Relaxed structures from a DFT study of CHC(C)OH adsorbed on Rh(211)

They can include metastable forms and reference structures, such as a clean host or a free molecule. Learned potentials proposed many of the starting structures, and made any amorphous part.

A slab (C3H2ORh72), relaxed in rev-vdW-DF2 with the first 36 atoms held:
78
Lattice="10.4379 0 0 -2.0876 10.227 0 0 0 25" pbc="T T F"
Rh 9.394 0.852 6
Rh 7.307 2.557 6
Rh 5.219 4.261 6
Rh 3.131 5.966 6
Rh 1.044 7.67 6
Rh -1.044 9.375 6
Rh 3.479 0 6.778
Rh 1.392 1.704 6.778
Rh -0.696 3.409 6.778
Rh 7.654 5.114 6.778
Rh 5.567 6.818 6.778
Rh 3.479 8.523 6.778
Rh 5.915 0.852 7.556
Rh 3.827 2.557 7.556
Rh 1.74 4.261 7.556
Rh -0.348 5.966 7.556
Rh 8.002 7.67 7.556
Rh 5.915 9.375 7.556
Rh 0 0 8.334
Rh 8.35 1.704 8.334
Rh 6.263 3.409 8.334
Rh 4.175 5.114 8.334
Rh 2.088 6.818 8.334
Rh 0 8.523 8.334
Rh 2.436 0.852 9.112
Rh 0.348 2.557 9.112
Rh 8.698 4.261 9.112
Rh 6.611 5.966 9.112
Rh 4.523 7.67 9.112
Rh 2.436 9.375 9.112
Rh 6.959 0 9.89
Rh 4.871 1.704 9.89
Rh 2.783 3.409 9.89
Rh 0.696 5.114 9.89
Rh -1.392 6.818 9.89
Rh 6.959 8.523 9.89
Rh 9.387 0.835 10.647
Rh 5.202 4.25 10.647
Rh 1.047 7.674 10.635
Rh 7.298 2.544 10.661
Rh 3.117 5.953 10.652
Rh -1.054 9.359 10.653
Rh 1.371 1.679 11.396
Rh 9.724 3.388 11.404
Rh 7.64 5.092 11.402
Rh 5.546 6.793 11.396
Rh 3.466 8.5 11.399
Rh 1.373 10.208 11.397
Rh 5.902 0.836 12.183
Rh 3.842 2.555 12.182
Rh 1.739 4.256 12.178
Rh -0.338 5.979 12.159
Rh 7.997 7.671 12.178
Rh 5.912 9.392 12.183
Rh 10.429 0.002 13.029
Rh 4.177 5.107 13.027
Rh 2.081 6.809 13.035
Rh -0.007 8.517 13.037
Rh 8.35 1.668 13.131
Rh 6.228 3.408 13.096
Rh 2.42 0.832 13.696
Rh 0.39 2.539 13.709
Rh 6.587 6.003 13.708
Rh 4.505 7.637 13.698
Rh 2.392 9.321 13.685
Rh 8.722 4.292 13.794
Rh 2.766 3.359 14.414
Rh 0.676 5.075 14.41
Rh 9.011 6.795 14.411
Rh 6.911 8.495 14.416
Rh 4.793 1.613 14.505
C 7.57 2.895 14.505
Rh 4.784 10.127 14.492
C 7.049 2.497 15.782
C 6.322 1.286 15.886
H 7.772 4.064 16.543
H 6.026 0.956 16.894
O 7.266 3.273 16.851

A slab (C3H2ORh72), relaxed in rev-vdW-DF2 with the first 36 atoms held:
78
Lattice="10.4379 0 0 -2.0876 10.227 0 0 0 25" pbc="T T F"
Rh 9.394 0.852 6
Rh 7.307 2.557 6
Rh 5.219 4.261 6
Rh 3.131 5.966 6
Rh 1.044 7.67 6
Rh -1.044 9.375 6
Rh 3.479 0 6.778
Rh 1.392 1.704 6.778
Rh -0.696 3.409 6.778
Rh 7.654 5.114 6.778
Rh 5.567 6.818 6.778
Rh 3.479 8.523 6.778
Rh 5.915 0.852 7.556
Rh 3.827 2.557 7.556
Rh 1.74 4.261 7.556
Rh -0.348 5.966 7.556
Rh 8.002 7.67 7.556
Rh 5.915 9.375 7.556
Rh 0 0 8.334
Rh 8.35 1.704 8.334
Rh 6.263 3.409 8.334
Rh 4.175 5.114 8.334
Rh 2.088 6.818 8.334
Rh 0 8.523 8.334
Rh 2.436 0.852 9.112
Rh 0.348 2.557 9.112
Rh 8.698 4.261 9.112
Rh 6.611 5.966 9.112
Rh 4.523 7.67 9.112
Rh 2.436 9.375 9.112
Rh 6.959 0 9.89
Rh 4.871 1.704 9.89
Rh 2.783 3.409 9.89
Rh 0.696 5.114 9.89
Rh -1.392 6.818 9.89
Rh 6.959 8.523 9.89
Rh 7.317 2.537 10.632
Rh 5.207 4.257 10.633
Rh 3.113 5.955 10.648
Rh 9.388 0.838 10.653
Rh 1.032 7.664 10.653
Rh -1.05 9.371 10.653
Rh 1.366 1.691 11.41
Rh 9.713 3.394 11.434
Rh 7.648 5.098 11.395
Rh 5.551 6.792 11.406
Rh 3.454 8.499 11.401
Rh 1.372 10.207 11.396
Rh 5.916 0.841 12.171
Rh 3.819 2.557 12.178
Rh 1.741 4.255 12.2
Rh -0.361 5.955 12.192
Rh 8.01 7.665 12.173
Rh 5.917 9.368 12.175
Rh 6.223 3.357 12.94
Rh 8.358 1.669 13.018
Rh 4.139 5.143 12.985
Rh 2.064 6.811 13.037
Rh 0.009 0.007 13.055
Rh -0.004 8.529 13.052
Rh 2.431 0.854 13.698
Rh 0.342 2.561 13.718
Rh 4.502 7.672 13.698
Rh 2.417 9.369 13.702
Rh 6.557 5.997 13.771
Rh 8.634 4.221 13.872
Rh 0.648 5.064 14.429
Rh 9.038 6.824 14.43
Rh 6.927 8.494 14.414
Rh 4.835 10.181 14.412
Rh 4.879 1.662 14.489
Rh 2.919 3.456 14.512
C 6.722 4.216 14.633
C 4.58 3.302 15.734
C 5.947 3.74 15.762
H 4.199 3.086 16.75
H 7.515 3.917 16.818
O 6.574 3.671 16.959
